Relaxed structures from a DFT study of S on Si's site next to Sb on Si's site in Si (Fd-3m)

They can include metastable forms, forms that only their symmetry keeps from distorting, and reference structures, such as a clean host or a free molecule. Many lattices were held, and may come from another functional. Learned potentials proposed many of the starting structures, and made any amorphous part.

A supercell with the defect (1 S, 1 Sb and 214 Si atoms, net moment 1 μB), relaxed in r2SCAN:
216
Lattice="16.3327 0 0 0 0 16.3327 0 -16.3327 0" pbc="T T T"
Si 6.127 -15.652 0.681
Si 11.594 -15.676 0.654
Si 0.785 -15.548 0.703
Si 3.429 -12.904 0.676
Si 8.855 -12.945 0.684
Si 14.294 -12.929 0.675
Si 0.681 -10.206 0.681
Si 6.126 -10.207 0.685
Si 11.566 -10.212 0.684
Si 3.389 -7.478 0.685
Si 8.818 -7.514 0.695
Si 14.284 -7.491 0.688
Si 6.121 -4.766 0.684
Si 11.495 -4.837 0.701
Si 0.658 -4.738 0.655
Si 3.404 -2.038 0.675
Si 8.841 -2.048 0.688
S 13.728 -2.604 1.242
Si 4.766 -14.288 2.038
Si 10.23 -14.317 2.039
Si 15.667 -14.276 2.037
Si 2.044 -11.567 2.038
Si 7.489 -11.576 2.04
Si 12.932 -11.573 2.041
Si 10.2 -8.86 2.048
Si 15.651 -8.85 2.044
Si 4.757 -8.844 2.04
Si 2.016 -6.103 2.039
Si 7.472 -6.132 2.049
Si 4.76 -3.401 2.041
Si 2.057 -0.665 2.037
Si 7.482 -0.682 2.044
Si 12.915 -6.146 2.057
Si 10.186 -3.418 2.057
Si 12.823 -0.684 2.147
Si 15.652 -3.509 2.15
Si 3.411 -15.651 3.409
Si 8.847 -15.66 3.405
Si 14.317 -15.677 3.376
Si 0.681 -12.922 3.409
Si 6.125 -12.932 3.402
Si 11.575 -12.943 3.399
Si 3.4 -10.208 3.403
Si 8.844 -10.22 3.409
Si 14.288 -10.212 3.405
Si 0.673 -7.486 3.405
Si 6.113 -7.489 3.409
Si 11.558 -7.504 3.416
Si 3.39 -4.758 3.399
Si 8.828 -4.775 3.416
Si 0.658 -2.016 3.378
Si 6.121 -2.044 3.405
Si 14.27 -4.837 3.477
Si 11.495 -2.063 3.477
Si 12.935 -14.318 4.743
Si 2.016 -3.398 4.744
Si 2.042 -14.291 4.761
Si 7.487 -14.293 4.76
Si 4.765 -11.568 4.76
Si 10.211 -11.581 4.764
Si 15.65 -11.568 4.768
Si 7.483 -8.85 4.765
Si 12.926 -8.859 4.773
Si 2.04 -8.846 4.76
Si 15.65 -6.168 4.808
Si 4.751 -6.122 4.764
Si 10.203 -6.13 4.771
Si 7.473 -3.407 4.773
Si 12.916 -3.417 4.786
Si 4.765 -0.682 4.768
Si 10.164 -0.683 4.808
Si 15.651 -0.682 4.773
Si 0.682 -15.65 6.126
Si 6.127 -15.656 6.125
Si 11.568 -15.659 6.126
Si 3.404 -12.929 6.121
Si 8.847 -12.937 6.126
Si 14.289 -12.943 6.118
Si 0.677 -10.205 6.125
Si 6.123 -10.21 6.126
Si 11.565 -10.219 6.13
Si 3.396 -7.486 6.126
Si 8.842 -7.491 6.131
Si 0.673 -4.764 6.126
Si 6.114 -4.768 6.13
Si 11.558 -4.775 6.145
Si 3.39 -2.044 6.118
Si 14.284 -2.048 6.132
Si 14.279 -7.512 6.154
Si 8.82 -2.053 6.154
Si 4.768 -14.288 7.478
Si 10.212 -14.294 7.486
Si 15.654 -14.291 7.484
Si 2.045 -11.565 7.479
Si 7.488 -11.57 7.484
Si 12.932 -11.576 7.483
Si 10.207 -8.851 7.49
Si 15.652 -8.857 7.497
Si 4.763 -8.845 7.484
Si 2.039 -6.12 7.486
Si 7.482 -6.126 7.49
Si 12.925 -6.132 7.501
Si 4.757 -3.4 7.484
Si 10.2 -3.408 7.501
Si 15.65 -3.404 7.49
Si 2.042 -0.679 7.484
Si 7.476 -0.68 7.497
Si 12.928 -0.682 7.49
Si 3.409 -15.651 8.836
Si 8.848 -15.656 8.846
Si 14.291 -15.652 8.844
Si 0.682 -12.924 8.837
Si 6.127 -12.93 8.844
Si 11.569 -12.932 8.847
Si 3.402 -10.206 8.845
Si 8.846 -10.211 8.849
Si 14.286 -10.206 8.846
Si 0.677 -7.485 8.846
Si 6.122 -7.487 8.85
Si 3.4 -4.763 8.847
Si 0.681 -2.042 8.844
Si 6.127 -2.046 8.846
Si 11.563 -7.49 8.859
Si 8.842 -4.77 8.859
Si 14.288 -4.766 8.852
Si 11.567 -2.044 8.852
Si 2.051 -14.282 10.191
Si 7.491 -14.289 10.204
Si 12.933 -14.289 10.205
Si 4.767 -11.565 10.203
Si 10.211 -11.57 10.207
Si 15.656 -11.553 10.191
Si 2.044 -8.841 10.204
Si 7.486 -8.846 10.209
Si 12.93 -8.845 10.216
Si 4.763 -6.121 10.207
Si 10.207 -6.125 10.221
Si 15.65 -6.129 10.208
Si 2.044 -3.399 10.205
Si 7.488 -3.402 10.215
Si 12.93 -3.402 10.212
Si 4.779 -0.676 10.19
Si 10.203 -0.683 10.208
Si 15.655 -0.677 10.202
Si 0.691 -15.642 11.547
Si 14.293 -12.903 11.541
Si 3.429 -2.039 11.541
Si 6.133 -15.653 11.562
Si 11.561 -15.65 11.56
Si 3.406 -12.926 11.564
Si 8.849 -12.93 11.567
Si 0.68 -10.199 11.562
Si 6.126 -10.207 11.569
Si 11.568 -10.209 11.571
Si 3.403 -7.484 11.568
Si 8.844 -7.488 11.577
Si 14.286 -7.478 11.583
Si 0.682 -4.77 11.561
Si 6.124 -4.764 11.571
Si 11.572 -4.76 11.581
Si 8.854 -2.046 11.583
Si 14.294 -2.038 11.567
Si 4.778 -14.283 12.919
Si 10.208 -14.291 12.93
Si 15.677 -14.241 12.877
Si 2.05 -11.554 12.919
Si 7.491 -11.566 12.927
Si 12.933 -11.567 12.927
Si 4.767 -8.841 12.927
Si 10.211 -8.848 12.933
Si 15.652 -8.845 12.93
Si 2.042 -6.124 12.929
Si 7.484 -6.122 12.933
Si 4.766 -3.4 12.927
Si 15.667 -3.4 12.914
Si 2.092 -0.656 12.878
Si 7.487 -0.68 12.93
Si 12.932 -0.665 12.914
Si 12.93 -6.104 12.957
Si 10.227 -3.402 12.956
Si 14.267 -15.548 14.185
Si 0.785 -2.066 14.185
Si 8.843 -15.651 14.289
Si 3.423 -15.643 14.279
Si 0.69 -12.91 14.279
Si 6.133 -12.925 14.289
Si 11.561 -12.921 14.29
Si 3.407 -10.199 14.289
Si 8.845 -10.207 14.295
Si 14.29 -10.205 14.291
Si 0.682 -7.488 14.289
Si 6.125 -7.487 14.295
Si 11.566 -7.488 14.299
Si 3.412 -4.772 14.29
Si 8.845 -4.767 14.299
Si 14.316 -4.739 14.314
Si 6.127 -2.043 14.291
Si 11.592 -2.016 14.312
Si 12.933 -14.276 15.635
Si 2.092 -14.241 15.625
Si 4.78 -11.553 15.646
Si 15.655 -11.564 15.648
Si 2.057 -3.4 15.635
Si 4.769 -0.677 15.648
Si 7.487 -14.291 15.651
Si 10.203 -11.568 15.655
Si 7.475 -8.858 15.654
Si 12.928 -8.85 15.655
Si 2.041 -8.845 15.651
Si 10.163 -6.17 15.656
Si 4.765 -6.13 15.655
Si 15.651 -6.134 15.654
Si 12.821 -3.508 15.651
Si 7.482 -3.405 15.655
Sb 15.565 -0.768 15.738
Si 10.197 -0.681 15.653

A supercell with the defect (1 S, 1 Sb and 62 Si atoms, net moment 1 μB), relaxed in HSE06:
64
Lattice="10.8884 0 0 0 0 10.8885 0 -10.8885 0" pbc="T T T"
Si 0.708 -10.222 0.654
Si 6.207 -10.126 0.694
Si 3.406 -7.483 0.675
Si 8.834 -7.499 0.698
Si 0.619 -4.825 0.693
Si 6.112 -4.736 0.655
Si 8.849 -2.039 0.675
S 2.796 -2.647 1.287
Si 10.227 -8.868 2.036
Si 4.783 -8.829 2.03
Si 2.04 -6.136 2.044
Si 7.465 -6.106 2.036
Si 10.196 -3.404 2.044
Si 7.504 -0.661 2.03
Si 4.774 -3.497 2.138
Si 1.947 -0.674 2.136
Si 3.429 -10.22 3.373
Si 8.857 -10.216 3.408
Si 0.683 -7.502 3.401
Si 6.116 -7.475 3.408
Si 8.83 -4.761 3.401
Si 6.113 -2.015 3.375
Si 3.392 -4.826 3.465
Si 0.617 -2.053 3.466
Si 2.05 -8.866 4.744
Si 7.497 -8.835 4.743
Si 7.466 -3.394 4.745
Si 4.76 -6.153 4.795
Si 10.215 -6.118 4.755
Si 2.038 -3.406 4.774
Si 4.773 -0.671 4.758
Si 10.178 -0.684 4.795
Si 0.677 -10.213 6.114
Si 6.137 -10.195 6.107
Si 3.386 -7.497 6.138
Si 8.851 -7.481 6.118
Si 0.681 -4.763 6.14
Si 6.119 -4.767 6.114
Si 8.835 -2.058 6.138
Si 3.406 -2.038 6.12
Si 4.792 -8.818 7.456
Si 10.227 -8.834 7.472
Si 2.046 -6.106 7.506
Si 7.499 -6.106 7.472
Si 4.783 -3.393 7.467
Si 10.226 -3.398 7.506
Si 2.051 -0.661 7.467
Si 7.514 -0.652 7.456
Si 8.863 -10.194 8.832
Si 3.388 -10.128 8.765
Si 6.138 -7.469 8.832
Si 6.206 -2.057 8.764
Si 0.673 -7.475 8.855
Si 8.857 -4.771 8.855
Si 3.427 -4.735 8.858
Si 0.707 -2.016 8.856
Si 2.05 -8.83 10.187
Si 7.515 -8.817 10.178
Si 10.178 -6.154 10.215
Si 4.772 -6.119 10.197
Si 1.944 -3.497 10.196
Si 7.502 -3.394 10.187
Si 10.212 -0.672 10.197
Sb 4.636 -0.81 10.336

A supercell with the defect (1 S, 1 Sb and 62 Si atoms, net moment 1 μB), relaxed in PBEsol:
64
Lattice="10.8884 0 0 0 0 10.8885 0 -10.8885 0" pbc="T T T"
Si 0.713 -10.217 0.649
Si 6.116 -4.731 0.649
Si 6.199 -10.135 0.687
Si 3.408 -7.481 0.672
Si 8.827 -7.506 0.704
Si 0.618 -4.826 0.693
Si 8.852 -2.036 0.672
S 2.759 -2.685 1.324
Si 10.232 -8.87 2.036
Si 4.788 -8.826 2.025
Si 2.043 -6.135 2.041
Si 7.463 -6.102 2.036
Si 10.198 -3.401 2.042
Si 7.508 -0.656 2.025
Si 4.781 -3.493 2.136
Si 1.95 -0.668 2.135
Si 3.435 -10.215 3.369
Si 8.86 -10.216 3.407
Si 0.685 -7.499 3.399
Si 6.115 -7.472 3.408
Si 8.832 -4.759 3.399
Si 6.119 -2.008 3.37
Si 3.393 -4.827 3.466
Si 0.616 -2.052 3.467
Si 2.05 -8.868 4.74
Si 7.5 -8.832 4.738
Si 7.465 -3.394 4.74
Si 4.758 -6.158 4.8
Si 10.217 -6.115 4.753
Si 2.04 -3.404 4.773
Si 4.776 -0.668 4.757
Si 10.174 -0.686 4.801
Si 0.678 -10.212 6.112
Si 6.141 -10.191 6.105
Si 3.38 -7.504 6.145
Si 8.853 -7.48 6.115
Si 0.683 -4.761 6.139
Si 6.12 -4.766 6.112
Si 8.829 -2.064 6.145
Si 3.408 -2.036 6.117
Si 4.796 -8.824 7.461
Si 10.23 -8.831 7.469
Si 2.044 -6.104 7.509
Si 7.501 -6.103 7.469
Si 4.787 -3.389 7.464
Si 10.229 -3.399 7.508
Si 2.055 -0.657 7.464
Si 7.509 -0.648 7.461
Si 8.865 -10.191 8.828
Si 3.394 -10.138 8.774
Si 6.141 -7.467 8.828
Si 6.196 -2.051 8.774
Si 0.672 -7.474 8.855
Si 8.859 -4.772 8.854
Si 3.432 -4.731 8.852
Si 0.71 -2.011 8.852
Si 2.054 -8.828 10.182
Si 7.511 -8.822 10.173
Si 10.173 -6.159 10.218
Si 4.775 -6.118 10.194
Si 1.946 -3.496 10.191
Si 7.505 -3.39 10.182
Si 10.214 -0.668 10.194
Sb 4.59 -0.856 10.383

A supercell with the defect (1 S, 1 Sb and 62 Si atoms, net moment 1 μB), relaxed in RPBE:
64
Lattice="10.8884 0 0 0 0 10.8885 0 -10.8885 0" pbc="T T T"
Si 0.711 -10.216 0.651
Si 6.203 -10.13 0.689
Si 3.408 -7.481 0.672
Si 8.83 -7.503 0.703
Si 0.616 -4.827 0.693
Si 6.118 -4.733 0.652
Si 8.852 -2.037 0.672
S 2.775 -2.668 1.308
Si 10.23 -8.869 2.036
Si 4.786 -8.826 2.027
Si 2.042 -6.136 2.043
Si 7.464 -6.104 2.036
Si 10.196 -3.403 2.044
Si 7.507 -0.657 2.027
Si 4.786 -3.498 2.141
Si 1.944 -0.662 2.14
Si 3.433 -10.214 3.371
Si 8.86 -10.216 3.407
Si 0.684 -7.5 3.4
Si 6.116 -7.473 3.408
Si 8.831 -4.76 3.4
Si 6.12 -2.011 3.372
Si 3.393 -4.828 3.466
Si 0.615 -2.052 3.469
Si 2.05 -8.866 4.742
Si 7.499 -8.834 4.74
Si 7.466 -3.394 4.743
Si 4.759 -6.158 4.799
Si 10.216 -6.116 4.754
Si 2.039 -3.406 4.775
Si 4.774 -0.67 4.756
Si 10.174 -0.685 4.8
Si 0.678 -10.212 6.112
Si 6.14 -10.193 6.105
Si 3.382 -7.502 6.142
Si 8.853 -7.48 6.115
Si 0.682 -4.762 6.139
Si 6.12 -4.767 6.112
Si 8.831 -2.062 6.143
Si 3.408 -2.037 6.117
Si 4.795 -8.822 7.459
Si 10.229 -8.832 7.47
Si 2.045 -6.105 7.507
Si 7.5 -6.104 7.469
Si 4.786 -3.39 7.464
Si 10.228 -3.399 7.507
Si 2.054 -0.658 7.464
Si 7.511 -0.649 7.459
Si 8.865 -10.192 8.829
Si 3.392 -10.133 8.77
Si 6.14 -7.467 8.83
Si 6.2 -2.053 8.769
Si 0.672 -7.473 8.855
Si 8.859 -4.771 8.854
Si 3.43 -4.733 8.851
Si 0.709 -2.013 8.85
Si 2.053 -8.827 10.184
Si 7.513 -8.819 10.174
Si 10.173 -6.159 10.216
Si 4.774 -6.117 10.195
Si 1.941 -3.5 10.185
Si 7.505 -3.391 10.183
Si 10.214 -0.669 10.195
Sb 4.598 -0.848 10.375

A supercell with the defect (1 S, 1 Sb and 62 Si atoms, net moment 1 μB), relaxed in r2SCAN:
64
Lattice="10.8884 0 0 0 0 10.8885 0 -10.8885 0" pbc="T T T"
Si 0.704 -10.225 0.655
Si 6.218 -10.114 0.702
Si 3.403 -7.485 0.678
Si 8.843 -7.49 0.692
Si 0.621 -4.823 0.698
Si 6.108 -4.74 0.656
Si 8.847 -2.041 0.678
S 2.85 -2.594 1.232
Si 10.223 -8.868 2.038
Si 4.778 -8.833 2.035
Si 2.035 -6.138 2.049
Si 7.465 -6.11 2.038
Si 10.193 -3.409 2.048
Si 7.5 -0.666 2.035
Si 4.771 -3.501 2.141
Si 1.943 -0.675 2.14
Si 3.428 -10.225 3.379
Si 8.858 -10.217 3.407
Si 0.681 -7.501 3.404
Si 6.116 -7.475 3.407
Si 8.831 -4.764 3.404
Si 6.109 -2.015 3.379
Si 3.386 -4.823 3.462
Si 0.621 -2.058 3.462
Si 2.048 -8.867 4.748
Si 7.495 -8.837 4.744
Si 7.466 -3.396 4.749
Si 4.76 -6.151 4.791
Si 10.211 -6.122 4.76
Si 2.034 -3.41 4.779
Si 4.767 -0.677 4.767
Si 10.182 -0.684 4.791
Si 0.677 -10.214 6.113
Si 6.136 -10.196 6.105
Si 3.392 -7.488 6.129
Si 8.85 -7.482 6.118
Si 0.678 -4.766 6.14
Si 6.118 -4.767 6.113
Si 8.844 -2.052 6.129
Si 3.403 -2.041 6.124
Si 4.789 -8.813 7.451
Si 10.225 -8.837 7.474
Si 2.043 -6.112 7.507
Si 7.496 -6.107 7.474
Si 4.777 -3.399 7.471
Si 10.221 -3.401 7.507
Si 2.045 -0.666 7.471
Si 7.52 -0.656 7.451
Si 8.865 -10.196 8.833
Si 3.378 -10.117 8.753
Si 6.136 -7.466 8.833
Si 6.216 -2.066 8.753
Si 0.673 -7.476 8.855
Si 8.857 -4.771 8.855
Si 3.426 -4.742 8.862
Si 0.701 -2.017 8.862
Si 2.046 -8.833 10.192
Si 7.521 -8.811 10.181
Si 10.181 -6.152 10.214
Si 4.768 -6.128 10.204
Si 1.942 -3.502 10.2
Si 7.499 -3.398 10.192
Si 10.204 -0.676 10.203
Sb 4.662 -0.782 10.309
